Relaxed structures: amorphous Zr49Ti31Bi15Al5 oxide

A learned potential made each cell by melting and quenching, and DFT then relaxed it at 0 K.

A cell of the glass, with its volume free (AlBi5O65Ti11Zr17), relaxed in r2SCAN+rVV10:
99
Lattice="10.8787 0 0 0 10.8787 0 0 0 10.8787" pbc="T T T"
Zr 6.955 9.449 0.041
Ti 1.813 10.01 0.023
O 2.006 1.06 0.056
O 8.157 7.756 0.362
Ti 10.17 8.514 0.438
O 3.688 9.238 0.419
Ti 9.713 0.941 0.534
O 3.001 6.469 0.605
O 10.536 6.419 0.765
O 1.071 8.344 0.801
O 4.335 2.259 1.034
O 5.49 6.212 1.24
O 6.336 0.119 1.34
O 8.098 5.296 1.429
Ti 4.231 7.676 1.409
Zr 6.329 2.222 1.639
O 8.456 1.843 1.719
O 9.365 9.617 1.738
O 6.075 8.588 1.776
Ti 7.215 6.775 1.879
O 2.084 10.384 1.947
O 10.837 1.075 2
Bi 2.075 1.66 2.138
O 0.006 3.638 2.262
Zr 9.966 5.362 2.504
O 6.132 3.742 2.936
O 3.376 7.828 2.914
Ti 6.221 10.181 3.033
O 8.764 7.202 3.184
Zr 9.729 2.302 3.388
O 6.331 6.611 3.61
O 6.342 1.106 3.7
O 0.574 5.974 3.747
Zr 9.602 9.301 3.724
Zr 2.486 9.465 3.72
O 8.993 4.133 3.978
O 7.498 9.366 4.013
O 4.724 9.766 3.969
O 2.554 0.646 4.188
O 0.632 8.681 4.167
O 9.847 0.246 4.426
Bi 2.081 4.259 4.404
Ti 5.913 4.822 4.365
O 4.181 4.922 4.538
O 0.381 2.429 4.805
Ti 7.548 7.33 4.862
Zr 0.402 6.873 5.532
O 8.556 2.061 5.641
O 7.5 5.714 5.58
O 9.266 8.078 5.613
Zr 6.437 1.629 5.69
O 2.972 9.095 5.73
Al 2.833 1.295 5.8
O 6.368 3.598 5.784
Zr 5.076 9.577 5.982
O 2.883 3.032 6.084
O 2.001 5.677 6.081
O 4.48 0.739 6.195
Zr 10.483 1.145 6.214
Zr 8.708 4.136 6.181
O 6.409 8.043 6.178
O 10.136 5.504 6.293
O 6.801 10.628 6.52
O 1.527 0.419 6.744
O 4.893 5.979 7.14
O 0.509 8.302 7.116
O 10.418 2.79 7.411
Zr 3.425 4.717 7.375
Zr 2.114 9.409 7.513
O 9.471 10.598 7.521
Zr 9.339 8.445 7.722
O 4.352 8.76 7.761
O 6.747 1.927 7.897
O 8.18 6.797 8.017
Zr 6.144 7.132 8.139
O 8.206 4.134 8.2
Zr 7.651 0.204 8.372
O 4.732 3.587 8.528
O 7.55 9.071 8.731
O 2.073 3.003 8.893
Ti 6.6 3.537 8.88
Ti 0.306 3.237 9.016
O 2.86 5.643 9.089
O 2.86 10.585 9.11
O 0.164 5.028 9.402
O 2.101 8.379 9.355
O 6.263 5.479 9.451
O 10.227 7.762 9.494
Ti 4.334 9.354 9.54
O 5.64 10.616 9.582
Bi 3.717 1.727 9.745
Bi 8.877 5.782 9.932
O 5.53 7.991 10.009
Zr 1.384 6.667 10.21
O 10.257 2.225 10.268
O 8.273 0.102 10.365
O 6.649 2.997 10.592
O 10.831 10.225 10.572
Bi 4.463 4.942 10.682

A cell of the glass, with its volume free (Al2Bi6O66Ti10Zr17), relaxed in r2SCAN+rVV10:
101
Lattice="10.8756 0 0 0 10.8756 0 0 0 10.8756" pbc="T T T"
O 5.24 1.329 0.014
O 7.677 1.911 0.028
O 9.936 3.432 0.07
O 8.569 7.408 0.212
O 1.718 7.243 0.34
O 3.038 10.486 0.264
O 6.851 10.086 0.384
Zr 9.121 5.164 0.743
Zr 0.702 10.728 0.888
O 9.888 9.5 1.037
O 4.005 3.056 1.101
Zr 8.403 0.284 1.24
Ti 3.595 1.185 1.162
Zr 6.178 2.945 1.223
Bi 3.471 8.494 1.17
O 5.867 7.603 1.32
O 1.65 1.637 1.358
O 7.123 4.826 1.44
O 1.348 4.177 1.486
O 10.485 6.471 1.65
Ti 1.498 6.041 1.7
O 3.456 5.73 1.896
O 10.209 1.07 2.035
O 1.594 9.336 2.068
O 7.168 1.625 2.459
O 9.616 3.956 2.582
O 4.233 0.525 2.652
Ti 3.42 4.003 2.712
Bi 5.869 6.009 2.808
Zr 0.47 2.593 2.991
O 8.057 10.227 2.985
O 5.278 3.71 3.134
Bi 9.038 8.332 3.148
O 2.448 2.674 3.416
O 1.678 6.755 3.413
O 3.699 8.787 3.564
O 7.912 6.061 3.9
Al 7.266 0.773 3.999
O 10.619 9.53 3.996
Zr 1.695 8.764 4.077
Ti 9.571 4.861 4.172
O 0.507 4.198 4.385
O 3.431 4.765 4.551
O 6.201 10.398 4.623
Zr 4.22 10.519 4.582
O 0.46 1.381 4.838
O 10.336 6.47 4.827
O 8.684 0.781 5.096
O 2.199 10.413 5.115
Al 10.244 10.868 5.106
O 6.512 2.113 5.218
Zr 1.606 5.699 5.232
O 8.846 3.863 5.431
O 8.479 8.187 5.434
O 3.753 1.515 5.525
Zr 4.9 3.439 5.46
O 6.238 4.966 5.742
Ti 7.477 6.343 5.769
O 1.399 7.744 5.876
Ti 1.991 1.276 6.06
O 6.206 7.496 6.423
Zr 8.164 2.267 6.497
Zr 10.245 7.709 6.546
O 4.61 9.539 6.464
O 10.382 9.832 6.542
Bi 6.827 9.58 6.578
O 1.901 3.014 6.722
O 2.791 5.592 6.967
O 0.284 5.652 7.223
O 8.669 6.232 7.205
O 4.778 3.368 7.478
O 9.719 1.317 7.553
Bi 4.152 7.687 7.6
O 1.737 0.283 7.707
Ti 1.741 4.404 7.864
O 8.534 3.623 8.047
O 7.122 1.46 8.258
Ti 9.756 5.098 8.466
Zr 10.52 10.485 8.489
Bi 6.455 5.057 8.572
O 10.075 8.321 8.585
O 4.58 0.6 8.654
O 0.15 3.617 8.731
O 6.456 9.512 8.886
Ti 3.003 10.694 9.107
O 3.438 8.939 9.183
Zr 4.313 2.644 9.292
O 5.632 6.98 9.28
Zr 9.127 2.149 9.446
O 2.641 4.094 9.46
Ti 6.538 0.322 9.613
O 8.797 0.015 9.693
O 8.204 5.28 9.752
O 2.635 1.647 9.916
O 10.553 5.894 9.968
O 0.828 9.634 10.009
O 0.078 1.234 10.051
O 5.723 3.825 10.15
Zr 1.147 3.012 10.538
Zr 6.815 8.146 10.541
Zr 10.585 7.878 10.588

A cell of the glass, with its volume free (Al2Bi4O65Ti11Zr17), relaxed in r2SCAN+rVV10:
99
Lattice="10.7929 0 0 0 10.7929 0 0 0 10.7929" pbc="T T T"
Ti 10.514 2.445 0.094
Zr 10.044 5.974 0.142
O 1.424 7.957 0.085
Zr 7.868 8.958 0.217
Zr 0.495 9.829 0.237
O 9.59 7.873 0.429
O 2.881 3.095 0.661
O 2.969 6.185 0.651
O 6.553 10.557 0.855
O 6.767 3.329 0.987
Ti 3.976 4.754 1.044
O 4.291 8.771 1.079
O 9.541 10.29 1.239
Zr 4.526 0.028 1.433
O 8.351 5.665 1.543
O 5.435 5.887 1.628
O 0.407 5.541 1.727
O 0.433 2.751 1.82
Zr 1.719 7.116 2.056
O 7.3 8.089 2.089
Ti 2.337 2.579 2.3
O 0.844 8.982 2.307
O 2.894 0.894 2.45
Zr 5.259 7.802 2.582
O 5.643 1.548 2.708
Ti 6.926 3.225 2.809
O 3.648 4.036 2.788
O 8.791 2.904 2.915
Ti 7.953 6.495 3.152
O 3.351 7.202 3.233
Zr 9.735 9.7 3.201
Zr 10.558 4.171 3.276
O 5.135 9.84 3.346
O 6.867 4.797 3.762
O 10.39 0.694 3.857
O 9.102 7.866 3.893
O 1.611 3.301 3.974
O 1.078 5.859 4.028
O 7.952 10.707 3.972
Ti 6.146 0.443 4.104
O 9.344 5.539 4.131
O 6.286 7.073 4.158
Ti 8.937 1.612 4.409
O 7.05 2.24 4.535
Bi 2.257 9.689 4.619
Bi 2.991 5.049 4.688
O 0.174 9.1 4.847
O 10.224 3.027 5.048
Zr 10.544 7.071 5.194
Ti 6.255 5.804 5.529
O 1.929 0.735 5.643
Ti 1.258 2.346 5.745
O 1.927 7.532 5.704
O 5.532 0.753 5.866
O 5.597 4.103 6.084
O 8.663 1.596 6.349
O 2.397 3.596 6.334
O 7.679 6.511 6.303
O 3.748 9.294 6.335
O 4.911 6.736 6.515
Zr 6.713 2.473 6.638
Al 9.589 3.223 6.711
O 10.321 4.977 6.841
Ti 3.113 7.524 7.038
O 10.123 7.673 7.055
O 6.536 9.411 7.149
O 8.093 3.909 7.292
Ti 4.794 10.415 7.327
O 0.287 2.567 7.436
O 2.418 5.794 7.519
Bi 8.673 9.814 7.675
Zr 8.743 5.901 7.934
O 3.645 0.811 8.077
Zr 1.096 4.409 8.208
Bi 4.388 4.719 8.188
Zr 6.095 7.737 8.339
O 2.083 8.378 8.344
O 6.344 1.818 8.475
Al 0.377 7.966 8.476
O 6.563 5.708 8.607
O 8.181 7.925 8.706
O 2.657 3.36 8.943
O 4.19 6.869 8.929
O 4.76 9.298 8.918
O 0.04 6.322 9.05
O 10.538 9.439 9.192
O 7.841 10.474 9.53
Zr 2.924 1.504 9.777
O 8.572 5.146 9.859
O 0.161 3.995 10.063
Zr 3.336 8.274 10.129
O 0.814 1.109 10.32
O 4.971 4.446 10.314
Zr 6.903 1.402 10.381
O 6.451 7.53 10.466
O 8.815 2.1 10.567
O 4.744 1.36 10.705
O 2.699 10.325 10.708
Zr 6.738 5.428 10.763

A cell of the glass, with its volume free (Al2Bi6O68Ti11Zr17), relaxed in r2SCAN+rVV10:
104
Lattice="11.0483 0 0 0 11.0483 0 0 0 11.0483" pbc="T T T"
O 8.444 1.692 0.036
O 5.581 1.592 0.11
O 2.677 2.315 0.074
O 4.768 8.688 0.061
O 0.487 9.457 0.138
Zr 1.745 4.123 0.231
O 3.483 5.316 0.337
Ti 10.062 2.589 0.435
Ti 3.792 1.023 0.545
O 10.584 0.721 0.67
O 9.322 4.478 0.735
Zr 6.82 8.731 0.683
O 2.442 7.694 0.9
O 5.955 4.575 1.099
O 8.577 9.749 1.152
O 2.685 10.633 1.201
O 7.472 6.89 1.31
Zr 0.417 7.704 1.364
Al 0.845 10.725 1.425
Bi 6.896 2.525 1.629
O 0.329 3.184 1.643
O 1.038 5.611 1.666
O 4.733 7.074 2.1
Zr 3.78 8.983 2.056
O 5.701 9.756 2.153
O 4.58 1.519 2.427
Zr 3.079 5.862 2.519
O 2.689 3.655 2.597
Zr 10.147 4.823 2.628
O 0.288 9.42 2.652
O 0.993 0.889 2.797
O 9.034 2.853 2.917
Zr 6.383 5.875 2.859
O 10.346 6.95 2.966
O 7.098 0.774 3.065
Al 1.251 2.631 3.084
O 2.465 7.784 3.404
Bi 9.226 0.567 3.476
O 8.326 5.214 3.537
Ti 5.494 0.032 3.574
O 4.572 5.074 3.585
O 6.337 3.489 3.73
O 3.698 10.239 3.656
Zr 4.282 3.009 3.885
O 8.35 9.442 3.972
O 0.235 3.791 4.141
O 6.424 7.336 4.272
Zr 10.135 8.577 4.269
O 2.155 2.111 4.62
Bi 1.853 10.957 4.641
O 2.242 5.594 4.683
Zr 8.035 3.539 4.783
O 5.006 1.305 4.955
O 10.599 10.541 5.149
Ti 2.13 7.319 5.151
O 5.923 10.036 5.152
O 8.763 1.678 5.311
Ti 7.228 8.567 5.268
O 8.851 7.473 5.448
Zr 1.64 3.908 5.72
O 0.399 7.717 5.714
O 3.717 3.564 5.851
O 3.444 7.876 6.193
O 8.737 4.77 6.301
Ti 4.984 0.101 6.456
O 6.616 3.52 6.573
O 8.276 9.953 6.695
O 3.21 10.874 6.651
Zr 9.852 6.421 6.84
O 0.492 5.211 6.88
Bi 9.71 0.495 7
O 6.561 7.908 7.114
Ti 4.94 3.616 7.24
O 4.692 5.44 7.262
O 1.491 2.965 7.511
O 4.849 1.625 7.587
Zr 4.684 7.293 7.664
O 9.932 2.845 7.858
O 5.831 10.311 7.94
Zr 8.148 3.678 8.087
O 9.434 7.842 8.146
O 0.782 10.72 8.1
Bi 2.451 0.986 8.399
Zr 7.68 9.153 8.429
O 7.534 1.789 8.476
Ti 0.233 4.074 8.464
O 9.603 5.229 8.778
O 3.114 7.828 9
Bi 0.303 8.864 9.111
O 4.843 3.531 9.189
Zr 5.939 0.901 9.285
O 9.502 10.148 9.307
O 1.359 5.046 9.581
O 7.232 4.679 9.718
O 5.164 6.437 9.688
O 3.944 0.231 9.906
O 7.492 7.756 9.982
O 0.107 2.975 10.151
O 7.127 10.385 10.19
Ti 5.413 4.761 10.384
Zr 8.617 6.121 10.539
Ti 3.708 7.282 10.573
O 10.289 7.107 10.939
Ti 9 10.901 10.923

A cell of the glass, with its volume free (AlBi5O65Ti11Zr17), relaxed in r2SCAN+rVV10:
99
Lattice="10.8068 0 0 0 10.8068 0 0 0 10.8068" pbc="T T T"
Ti 7.961 0.937 0.074
Ti 1.185 2.05 0.213
O 5.088 8.456 0.322
Zr 4.823 2.507 0.437
O 7.033 10.203 0.47
O 0.148 0.558 0.787
O 8.451 7.488 0.845
O 2.806 2.302 0.922
O 3.294 5.799 0.871
O 8.436 4.361 0.997
Zr 1.385 4.958 1.118
Ti 3.395 7.608 1.089
Ti 4.986 10.163 1.258
Zr 10.423 7.634 1.365
O 0.341 3.104 1.598
O 8.707 1.715 1.698
O 5.261 3.897 1.855
O 3.288 9.558 1.862
O 5.292 1.104 2.088
O 10.569 5.617 2.126
O 1.776 7.509 2.232
Ti 9.433 3.373 2.25
Bi 7.709 5.955 2.479
O 0.025 9.272 2.481
O 4.482 7.166 2.603
Zr 10.238 0.445 2.837
O 5.711 9.54 2.938
Zr 4.291 5.124 3.015
O 8.356 10.265 2.952
O 2.283 4.716 3.088
Ti 1.885 9.259 3.202
O 1.529 0.287 3.309
O 9.101 7.395 3.41
Bi 3.143 1.776 3.697
O 8.648 4.316 3.676
Bi 6.554 0.497 3.841
O 10.162 2.294 3.852
O 5.925 6.099 4.259
Zr 5.199 8.097 4.307
Ti 8.788 8.985 4.267
Bi 1.024 6.266 4.364
O 3.37 8.997 4.439
O 4.364 3.735 4.617
O 10.008 10.294 4.748
O 0.992 8.401 4.787
O 6.988 9.106 4.929
O 4.467 0.531 5.016
O 3.103 6.256 5.384
O 2.16 2.333 5.51
Zr 9.895 3.546 5.47
O 0.951 4.691 6
Bi 6.689 4.823 6.034
O 9.12 5.391 6.045
O 1.858 10.586 5.979
Zr 3.017 4.167 6.086
Ti 3.594 10.088 6.101
O 8.296 2.704 6.228
O 9.035 8.457 6.182
O 4.944 8.582 6.396
Zr 0.167 9.371 6.41
O 7.12 6.77 6.847
O 10.478 0.561 6.971
O 7.588 0.073 7.061
O 4.629 5.126 7.138
Zr 7.06 8.972 7.097
Ti 3.584 6.958 7.239
Ti 9.069 6.762 7.292
Zr 1.578 1.367 7.355
O 10.654 2.92 7.374
O 0.061 7.365 7.358
O 2.709 8.534 7.598
Zr 8.88 1.448 7.747
O 3.578 0.197 7.78
O 2.412 3.259 7.842
O 2.181 6.025 8.143
O 6.801 4.329 8.309
Zr 0.775 4.517 8.313
O 0.636 9.695 8.449
O 9.612 5.427 8.708
O 4.613 7.092 8.749
O 8.267 8.026 8.661
O 6.043 9.351 8.832
Ti 5.336 5.304 9.025
Zr 1.117 7.819 9.135
Zr 4.091 9.533 9.177
O 1.087 1.155 9.393
O 8.889 2.645 9.481
O 9.064 0.149 9.575
Zr 8.197 4.45 9.762
O 4.534 4.004 9.906
Al 10.768 10.512 9.941
O 1.059 3.804 10.17
O 6.655 6.066 10.202
Zr 7.085 8.172 10.305
O 2.705 8.44 10.276
O 4.339 0.257 10.541
O 6.613 2.027 10.452
O 10.71 8.83 10.57
O 0.699 6.443 10.654

A cell of the glass, with its volume free (Al2Bi6O66Ti10Zr17), relaxed in r2SCAN+rVV10:
101
Lattice="10.9625 0 0 0 10.9625 0 0 0 10.9625" pbc="T T T"
O 4.841 2.956 0.089
Zr 10.687 10.81 0.096
O 9.732 4.36 0.207
Ti 10.504 6.055 0.201
Ti 2.724 8.744 0.406
Bi 2.889 3.692 0.639
Zr 6.348 4.471 0.658
O 4.621 8.001 0.752
Ti 7.646 1.07 0.901
O 7.794 2.956 0.918
O 4.535 5.256 1.108
O 9.843 7.801 1.065
Ti 8.222 8.576 1.096
O 8.635 10.362 1.127
O 2.216 7.267 1.427
O 3.065 10.192 1.469
O 7.677 5.75 1.766
O 2.65 2.169 2.076
O 10.951 5.772 2.107
Bi 5.215 9.917 2.127
O 0.242 0.057 2.159
O 6.556 1.043 2.414
Bi 9.159 4.328 2.462
Zr 3.889 6.578 2.506
O 7.233 8.277 2.557
Zr 2.19 0.519 2.929
Bi 0.453 7.841 2.867
O 8.946 1.639 3.199
O 6.711 3.704 3.193
O 3.389 4.774 3.425
O 4.391 8.441 3.373
Al 7.237 6.756 3.513
O 5.615 6.121 3.61
O 4.144 0.179 3.693
Ti 10.153 0.437 3.768
Ti 7.14 2.093 3.851
O 9.692 9.649 4.048
O 2.358 6.997 4.178
O 8.449 5.621 4.261
O 0.825 1.22 4.418
O 1.875 9.853 4.488
Zr 4.97 4.507 4.699
O 10.722 7.044 4.775
O 5.388 2.535 4.875
Bi 1.474 5.172 5.028
O 6.982 0.472 5.065
Zr 3.344 8.538 5.135
O 7.388 7.737 5.178
Zr 4.926 0.71 5.467
O 8.242 2.885 5.51
Zr 9.456 8.332 5.609
Ti 8.239 4.657 5.832
O 9.791 0.702 5.909
O 3.369 4.447 6.043
O 4.68 7.085 6.027
O 5.018 9.604 5.981
O 10.252 4.427 6.241
O 6.435 4.924 6.223
Zr 1.17 10.942 6.209
O 3.196 0.55 6.453
Ti 6.074 8.031 6.528
O 10.906 9.389 6.671
Zr 7.832 0.381 6.875
Zr 10.09 2.512 6.96
O 2.6 8.892 6.98
O 8.014 9.37 7.131
O 1.385 5.71 7.22
O 0.976 1.848 7.347
O 9.633 7.205 7.353
O 5.849 0.809 7.534
O 8.363 4.807 7.764
O 6.756 6.954 8.02
Zr 3.89 10.179 8.038
Zr 3.111 4.745 8.059
O 8.621 1.737 8.154
O 5.073 3.799 8.197
Zr 10.483 5.51 8.178
Ti 6.595 4.986 8.296
O 5.535 8.998 8.345
O 1.632 10.666 8.358
Bi 0.93 8.643 8.535
O 10.342 3.527 8.823
Zr 8.466 8.185 8.849
Al 1.891 1.497 8.976
O 3.924 6.241 8.978
O 3.688 0.942 9.194
O 2.466 3.252 9.23
Zr 5.419 2.031 9.296
O 9.804 9.557 9.476
O 7.135 3.484 9.595
O 3.355 8.839 9.62
O 9.34 6.535 9.732
Zr 5.22 7.558 9.77
O 0.797 5.835 9.915
Ti 8.952 3.003 9.986
O 6.298 5.74 10.068
O 0.967 1.197 10.448
O 6.532 0.766 10.517
O 7.227 8.338 10.516
O 9.299 1.413 10.745
O 1.031 9.215 10.884
